Relaxed structures: Pm-3m CsBr(110) on Pm-3m CsAu(110)

1 cell of CsBr(110) on 1 of CsAu(110), with [001] along [001]; the film is strained by −1.4% and −1.4% in the plane and +1.0% along its normal. The learned potential PET-MAD placed the film on the substrate, for up to three pairs of terminations. DFT then relaxed up to 6 Å on each side of the interface, with the rest of the substrate held and the rest of the film rigid, and the same atoms of each slab alone.

The interface (8 Au, 6 Br and 14 Cs atoms), relaxed in r2SCAN+rVV10:
28
Lattice="4.2097 0 0 0 5.9535 0 0 0 53.76" pbc="T T F"
Cs 0.002 2.978 7.298
Au 2.102 0.001 7.48
Au 2.101 2.978 10.257
Cs 4.209 0.001 10.352
Au 2.105 0 13.274
Cs 0 2.977 13.274
Cs 0 0 16.251
Au 2.105 2.977 16.251
Au 2.105 0 19.227
Cs 0 2.977 19.227
Cs 0 0 22.204
Au 2.105 2.977 22.204
Au 2.102 0.012 25.177
Cs 4.209 2.987 25.156
Au 2.1 2.992 28.096
Cs 4.202 0.015 28.165
Br 2.099 0.013 31.18
Cs 4.204 2.99 31.154
Cs 4.202 0.011 34.201
Br 2.096 2.988 34.217
Br 2.094 0.014 37.245
Cs 4.199 2.991 37.245
Cs 4.199 0.014 40.294
Br 2.094 2.991 40.294
Br 2.091 0.017 43.37
Cs 4.205 2.997 43.353
Cs 4.202 0.015 46.395
Br 2.093 2.989 46.417

The strained slab of Pm-3m CsBr(110) alone (6 Br and 6 Cs atoms), relaxed in r2SCAN+rVV10:
12
Lattice="4.2097 0 0 0 5.9535 0 0 0 28.8" pbc="T T F"
Br 2.105 0.021 6.75
Cs 4.207 2.992 6.772
Cs 4.198 0.012 9.812
Br 2.093 2.994 9.798
Br 2.09 0.017 12.878
Cs 4.195 2.994 12.878
Cs 4.195 0.017 15.927
Br 2.09 2.994 15.927
Br 2.088 0.02 19.003
Cs 4.201 3 18.986
Cs 4.198 0.018 22.028
Br 2.089 2.992 22.05
